Relaxed structures: Fm-3m MgSe(100) on P63mc ZnO(11-20)

2 cells of MgSe(100) on 1 of ZnO(11-20), with [010] along [0001]; the film is strained by +2.7% and −4.6% in the plane and +0.9% along its normal. The learned potential PET-MAD placed the film on the substrate, for up to three pairs of terminations. DFT then relaxed up to 6 Å on each side of the interface, with the rest of the substrate held and the rest of the film rigid, and the same atoms of each slab alone.

The strained slab of Fm-3m MgSe(100) alone (14 Mg and 14 Se atoms), relaxed in r2SCAN+rVV10:
28
Lattice="5.2019 0 0 0 5.5981 0 0 0 30.24" pbc="T T F"
Se 3.087 1.394 6.774
Se 0.486 4.193 6.774
Mg 0.486 1.397 7.023
Mg 3.087 4.196 7.023
Mg 3.087 1.396 9.547
Mg 0.486 4.195 9.547
Se 0.486 1.395 9.649
Se 3.087 4.194 9.649
Mg 0.487 1.396 12.369
Se 3.088 1.396 12.369
Se 0.487 4.195 12.369
Mg 3.088 4.195 12.369
Se 0.487 1.396 15.12
Mg 3.088 1.396 15.12
Mg 0.487 4.195 15.12
Se 3.088 4.195 15.12
Mg 0.487 1.396 17.871
Se 3.088 1.396 17.871
Se 0.487 4.195 17.871
Mg 3.088 4.195 17.871
Se 0.487 1.392 20.577
Se 3.088 4.191 20.577
Mg 3.089 1.401 20.693
Mg 0.488 4.2 20.693
Mg 0.488 1.398 23.217
Mg 3.089 4.197 23.217
Se 3.09 1.391 23.445
Se 0.489 4.19 23.445
